Relaxed point defects in SrO2 (I4/mmm)

Each is one defect in a periodic cell, named by the atoms that it adds and removes. Nearby atoms may have rearranged, and its site needn't be the most stable one. Unless it was free, the lattice is the bulk crystal's, which may come from another functional.

Ag in place of one Sr atom (AgO32Sr15, charge -1), loosely relaxed in r2SCAN:
48
Lattice="0 -7.0757 -6.6746 -7.0757 0 -6.6746 7.0757 0 -6.6746" pbc="T T T"
Sr 1.723 -5.359 -16.73
O -0.051 -7.065 -15.905
O -3.526 -6.983 -15.948
O 3.504 -6.958 -15.947
O 0.093 -3.588 -15.948
O 1.933 -5.44 -14.096
O -1.725 -5.299 -14.108
Sr -3.637 -7.046 -13.383
Sr -0.026 -3.427 -13.39
O 1.518 -1.508 -12.754
O -1.806 -5.312 -12.614
O -5.199 -5.22 -12.605
O 1.64 -5.163 -12.643
O 5.142 -5.151 -12.556
O -1.851 -1.884 -12.603
O 3.358 -3.638 -10.792
O -0.066 -3.526 -10.766
O 0.023 -0.011 -10.756
O -3.667 -3.657 -10.697
Sr -1.77 -5.306 -10.056
Sr 1.726 -5.34 -10.017
Sr 5.309 -5.298 -10.035
Sr -5.304 -1.787 -9.995
Sr 1.774 -1.773 -9.985
Sr -1.722 -1.733 -10.016
O -0.022 -7.063 -9.277
O 0.066 -3.553 -9.272
O 3.675 -3.422 -9.339
O -3.351 -3.438 -9.245
O -5.136 -1.933 -7.465
O 1.856 -5.203 -7.431
O -1.637 -1.907 -7.394
O 5.203 -1.852 -7.428
O 1.785 -1.799 -7.423
O -1.521 -5.547 -7.279
Ag 0 -7.069 -6.684
Sr -3.533 -3.542 -6.689
Sr 3.539 -3.54 -6.679
Sr 0.002 -0.003 -6.68
Sr 0.041 -3.635 -6.639
Sr 3.644 -0.038 -6.644
O -1.923 -1.657 -5.936
O 1.761 -1.74 -5.927
O -0.092 -3.491 -4.081
O -3.499 -0.121 -4.081
O 3.533 -0.09 -4.082
O 0.057 -0.013 -4.128
Sr -1.715 -1.714 -3.309

Ag in place of one Sr atom (AgO32Sr15, charge +1), loosely relaxed in r2SCAN:
48
Lattice="0 -7.0757 -6.6746 -7.0757 0 -6.6746 7.0757 0 -6.6746" pbc="T T T"
O 0.018 -7.075 -17.407
Sr -1.759 -5.322 -16.689
O -3.6 -7.034 -15.941
O -0.019 -7.049 -15.896
O 3.548 -7.025 -15.936
O 0.041 -3.525 -15.94
O -1.852 -5.374 -14.11
O 1.82 -5.36 -14.11
Sr 0 -3.509 -13.411
O -1.42 -1.368 -12.789
O 1.424 -1.381 -12.807
O -5.161 -5.186 -12.616
O -1.715 -5.187 -12.63
O 1.743 -5.199 -12.626
O 5.143 -5.175 -12.648
O -3.528 -3.524 -10.77
O -0.022 -3.459 -10.767
O 3.481 -3.518 -10.762
Sr -1.748 -5.323 -10.111
Sr 1.75 -5.329 -10.114
Sr -5.312 -5.311 -10.03
Sr 1.747 -1.754 -9.938
Sr -1.744 -1.748 -9.937
O -0.014 -7.072 -9.303
O -3.469 -3.557 -9.27
O 0.029 -3.62 -9.269
O 3.535 -3.546 -9.265
O -5.132 -1.908 -7.381
O -1.724 -1.872 -7.407
O 1.697 -1.861 -7.413
O 5.149 -1.901 -7.375
O -1.417 -5.685 -7.23
O 1.446 -5.666 -7.245
Ag 0.018 -7.069 -6.69
Sr 3.522 -3.559 -6.719
Sr -3.529 -3.544 -6.692
Sr -3.535 -0.007 -6.664
Sr 0 -0.004 -6.68
Sr 3.539 -0.003 -6.674
Sr -0.002 -3.556 -6.601
O -1.827 -1.731 -5.922
O 1.872 -1.748 -5.931
O -0.044 -3.544 -4.081
O -3.534 -0.058 -4.083
O 0.023 -0.033 -4.14
O 3.602 -0.041 -4.087
Sr 1.768 -1.76 -3.352
Sr -1.756 -1.758 -3.322

Ag in place of one Sr atom (AgO32Sr15, charge -2, atomic moments summing to 0.9 μB), loosely relaxed in r2SCAN:
48
Lattice="0 -7.0757 -6.6746 -7.0757 0 -6.6746 7.0757 0 -6.6746" pbc="T T T"
Sr 1.736 -5.348 -16.728
Sr -1.752 -5.312 -16.611
O 3.454 -7.029 -15.969
O -3.536 -6.989 -15.925
O 0.085 -3.59 -15.913
O 1.941 -5.498 -14.099
O -1.729 -5.328 -14.091
Sr 0.011 -3.422 -13.356
Sr 3.814 -7.018 -13.276
O 1.37 -1.353 -12.788
O 1.696 -5.153 -12.657
O -1.778 -5.313 -12.598
O -5.189 -5.203 -12.596
O -1.823 -1.901 -12.607
O 5.157 -5.163 -12.239
O -0.079 -3.582 -10.785
O 3.27 -3.53 -10.785
O -3.641 -3.671 -10.723
O 0.038 -0.012 -10.713
Sr -1.752 -5.338 -10.051
Sr 1.743 -5.342 -10.037
Sr -5.278 -1.789 -9.97
Sr -1.7 -1.758 -10.024
Sr 1.764 -1.733 -9.96
O 0.135 -3.489 -9.304
O -3.403 -3.42 -9.266
O 3.663 -3.441 -9.336
O -0.028 -0.002 -9.197
O -1.582 -5.45 -7.668
O 1.891 -5.266 -7.42
O 1.584 -1.98 -7.382
O -1.697 -1.86 -7.422
O 5.207 -1.87 -7.433
O -5.08 -1.981 -7.336
Ag -0.139 -6.912 -6.777
Sr -3.401 -3.685 -6.739
Sr 3.517 -3.517 -6.69
Sr -3.618 -0.021 -6.682
Sr 0.06 -0.041 -6.679
Sr -0.056 -3.766 -6.649
O 1.973 -1.583 -5.983
O -1.843 -1.734 -5.936
O 0.104 -0.059 -4.192
O 0.017 -3.461 -4.053
O 3.526 -0.152 -4.052
O -3.466 -0.105 -4.106
Sr -1.721 -1.748 -3.34
O 0.007 -0.039 -2.672

Ag in place of one Sr atom (AgO32Sr15, atomic moments summing to 0.9 μB), relaxed in r2SCAN:
48
Lattice="0 -7.0757 -6.6746 -7.0757 0 -6.6746 7.0757 0 -6.6746" pbc="T T T"
Sr -1.757 -5.324 -16.698
Sr 1.761 -5.315 -16.697
O -3.584 -7.025 -15.945
O -0.021 -7.046 -15.895
O 3.518 -7.024 -15.938
O 0.048 -3.546 -15.936
O -1.853 -5.409 -14.104
O 1.85 -5.393 -14.096
Sr 0.004 -7.074 -13.352
Sr -0.004 -3.462 -13.402
O 1.492 -1.462 -12.787
O -1.467 -1.444 -12.76
O -5.157 -5.183 -12.55
O -1.711 -5.177 -12.632
O 1.712 -5.186 -12.621
O 5.14 -5.166 -12.584
O -3.542 -3.523 -10.758
O -0.036 -3.491 -10.769
O 3.461 -3.519 -10.774
O 0.027 -0.006 -10.735
Sr -1.749 -5.322 -10.086
Sr 1.75 -5.326 -10.084
Sr -1.744 -1.751 -9.97
Sr 1.747 -1.746 -9.971
O -0.02 -7.063 -9.293
O -3.462 -3.56 -9.261
O 0.047 -3.587 -9.27
O 3.556 -3.542 -9.281
O -5.127 -1.921 -7.445
O -1.713 -1.882 -7.417
O 1.671 -1.871 -7.418
O 5.119 -1.932 -7.396
O -1.489 -5.588 -7.258
O 1.555 -5.539 -7.278
Ag 0.024 -7.049 -6.702
Sr -3.524 -3.554 -6.694
Sr 3.488 -3.59 -6.745
Sr -3.586 -0.018 -6.672
Sr 3.598 -0.012 -6.665
Sr -0.005 -3.602 -6.6
O -1.835 -1.705 -5.935
O 1.88 -1.723 -5.944
O -0.048 -3.523 -4.076
O -3.505 -0.058 -4.082
O 0.03 -0.034 -4.135
O 3.578 -0.046 -4.088
Sr -1.753 -1.757 -3.315
Sr 1.766 -1.76 -3.347

Ag in place of one Sr atom (AgO32Sr15, charge -3), loosely relaxed in r2SCAN:
48
Lattice="0 -7.0757 -6.6746 -7.0757 0 -6.6746 7.0757 0 -6.6746" pbc="T T T"
O 0.121 -6.983 -17.226
Sr 1.777 -5.328 -16.557
O 3.479 -7.029 -15.99
O 0.108 -3.609 -15.97
O -3.502 -6.978 -15.948
O -0.038 -6.979 -15.71
O -1.744 -5.418 -14.059
O 2.093 -5.647 -14
Sr 3.414 -3.639 -13.432
Sr -0.275 -3.132 -13.396
Sr 0.089 -7.032 -13.296
Ag -0.007 -0.046 -12.92
O -5.526 -5.527 -12.754
O 1.398 -5.004 -12.823
O 5.161 -5.151 -12.651
O -1.875 -5.203 -12.58
O 1.965 -1.831 -12.637
O -1.449 -1.469 -12.187
O 3.269 -3.835 -10.976
O 0.014 -7.071 -10.804
O -3.687 -3.664 -10.798
O -0.086 -3.673 -10.706
Sr 5.285 -5.296 -10.052
Sr 1.797 -1.805 -10.076
Sr 1.704 -5.356 -10.012
Sr -1.795 -5.335 -10.033
Sr -1.693 -1.703 -9.909
O 3.585 -3.51 -9.531
O -3.466 -3.466 -9.329
O 0.123 -3.46 -9.234
O 4.914 -2.165 -7.866
O -1.738 -5.263 -7.466
O 1.958 -5.159 -7.481
O -5.283 -1.802 -7.453
O -1.903 -1.884 -7.399
O 1.592 -1.91 -7.377
Sr 3.997 -0.24 -6.764
Sr -0.044 -3.653 -6.696
Sr 3.523 -3.5 -6.658
Sr -3.594 -0.003 -6.715
O -1.677 -1.728 -5.924
O 1.965 -1.617 -5.946
O 0.031 -3.554 -4.121
O 3.402 -0.055 -4.086
O -3.528 -0.014 -4.135
Sr -1.757 -1.785 -3.378
Sr 1.753 -1.774 -3.326
O -0.044 -0.028 -2.617

P in place of one O atom (O31PSr16, charge -1), loosely relaxed in r2SCAN:
48
Lattice="0 -7.0757 -6.6746 -7.0757 0 -6.6746 7.0757 0 -6.6746" pbc="T T T"
P -0.079 -7.073 -17.722
Sr 1.885 -5.178 -16.408
O 0.29 -7.043 -16.147
O -0.077 -3.582 -15.942
O 1.9 -5.354 -14.053
O -1.507 -5.141 -14.129
Sr 0.034 -7.074 -13.404
Sr 3.654 -7.067 -13.192
Sr 0.114 -3.341 -13.246
O -1.89 -5.424 -12.706
O 5.136 -5.093 -12.652
O 1.772 -5.209 -12.581
O -1.98 -1.983 -12.65
O -6.388 -5.876 -11.688
O 0.591 -1.285 -11.624
O -3.595 -7.055 -10.804
O -0.044 -3.849 -10.756
O -3.572 -3.582 -10.826
O 3.522 -3.454 -10.823
O 3.398 -7.01 -10.689
Sr -1.782 -5.384 -10.162
Sr -1.76 -1.953 -10.107
Sr 5.252 -5.197 -10.022
Sr 1.794 -5.252 -9.945
Sr -5.224 -1.749 -9.949
Sr 1.963 -1.799 -9.712
O 0.017 -7.06 -9.466
O -3.395 -3.579 -9.339
O 3.647 -3.519 -9.333
O 0.069 -3.429 -9.32
O -3.2 -0.078 -9.28
O 3.679 -0.014 -9.308
O 1.892 -5.29 -7.482
O -1.478 -1.942 -7.461
O -5.19 -1.789 -7.463
O -1.724 -5.361 -7.443
O 1.9 -1.69 -7.366
O 5.363 -1.684 -7.418
Sr -3.493 -3.467 -6.86
Sr 3.559 -3.614 -6.825
Sr -3.627 -0.002 -6.797
Sr 0.106 -3.747 -6.58
O -1.882 -1.663 -6.036
O 1.755 -1.905 -5.905
O 0.003 -0.042 -4.257
O 0.115 -3.308 -4.057
Sr -1.719 -1.764 -3.494
Sr 0.184 -0.006 -0.509

P in place of one O atom (O31PSr16, atomic moments summing to 0.6 μB), loosely relaxed in r2SCAN:
48
Lattice="0 -7.0757 -6.6746 -7.0757 0 -6.6746 7.0757 0 -6.6746" pbc="T T T"
P 0.08 -7.073 -17.708
O 0.207 -7.041 -16.166
O -0.135 -3.609 -15.952
O -1.564 -5.225 -14.157
O 1.834 -5.343 -14.058
Sr 0.039 -7.073 -13.347
Sr 3.605 -7.065 -13.282
Sr 0.092 -3.381 -13.3
O -1.847 -5.381 -12.698
O 5.194 -5.243 -12.656
O 1.786 -5.204 -12.582
O -1.955 -1.867 -12.649
O -6.428 -5.844 -11.691
O 0.557 -1.301 -11.626
O -3.795 -6.972 -10.77
O 3.437 -6.949 -10.755
O -3.584 -3.529 -10.802
O 3.538 -3.431 -10.82
O -0.078 -3.846 -10.746
Sr -1.814 -5.434 -10.204
Sr -1.74 -1.997 -10.085
Sr 5.213 -5.195 -10.048
Sr -5.192 -1.692 -9.952
Sr 1.779 -5.252 -9.938
Sr -5.194 -5.08 -9.71
Sr 2.013 -1.822 -9.702
O 0.018 -7.047 -9.482
O -3.185 -0.114 -9.351
O -3.319 -3.628 -9.326
O 3.649 -3.552 -9.33
O 0.119 -3.402 -9.326
O 3.705 -0.061 -9.324
O -1.731 -5.309 -7.475
O 1.905 -5.295 -7.458
O -1.564 -1.814 -7.478
O -5.188 -1.803 -7.447
O 1.838 -1.718 -7.376
O 5.349 -1.719 -7.448
Sr 0.167 -7.074 -7.218
Sr -3.555 -0.02 -6.878
Sr 3.565 -3.609 -6.776
Sr -3.492 -3.492 -6.807
Sr 0.078 -3.696 -6.654
O -1.842 -1.738 -6.006
O 1.771 -1.906 -5.907
O 0.013 -0.059 -4.264
O 0.188 -3.309 -4.041
Sr -1.684 -1.787 -3.487

P in place of one O atom (O31PSr16, charge +1), loosely relaxed in r2SCAN:
48
Lattice="0 -7.0757 -6.6746 -7.0757 0 -6.6746 7.0757 0 -6.6746" pbc="T T T"
Sr -2.198 -5.433 -16.256
O 3.347 -7.047 -16.001
O -0.308 -3.845 -15.968
O -4.042 -6.842 -15.595
O 1.696 -5.301 -14.075
O -1.629 -5.329 -14.007
Sr 3.731 -6.67 -13.693
Sr 0.049 -3.631 -13.355
Sr -3.408 -6.968 -13.251
O 1.911 -1.576 -12.658
O -5.23 -5.306 -12.621
O 1.903 -5.322 -12.582
O -1.831 -5.11 -12.555
O -0.785 -1.475 -12.504
O 5.945 -6.045 -12.134
P -1.299 -0.32 -11.501
O -2.745 -0.643 -11.248
O 0.103 -6.889 -10.859
O 3.577 -3.659 -10.732
O -3.549 -3.641 -10.674
O -0.14 -3.542 -10.633
O -0.405 -0.437 -10.269
Sr -1.839 -5.436 -10.084
Sr -5.428 -5.217 -10.111
Sr 1.801 -1.795 -10.096
Sr 1.676 -5.166 -9.967
Sr 5.329 -1.879 -10.045
Sr -1.902 -2.354 -9.388
O -4.095 -3.414 -9.289
O 3.514 -3.4 -9.25
O 0.272 -3.389 -9.186
O -1.972 -4.767 -7.76
O -5.42 -2.008 -7.404
O 2.012 -1.413 -7.384
Sr 0.553 -6.948 -7.252
O 1.692 -4.783 -7.346
O -1.674 -1.635 -7.235
O 5.414 -1.552 -7.048
Sr -3.624 -3.428 -6.664
Sr 3.458 -3.355 -6.574
Sr 0.115 -0.029 -6.528
Sr -0.236 -3.687 -6.449
O 1.571 -1.907 -6.03
O -1.815 -1.762 -5.781
O -3.521 -0.089 -4.111
O 0.158 -3.307 -3.943
Sr 1.95 -1.487 -3.554
O -0.133 -0.105 -2.769
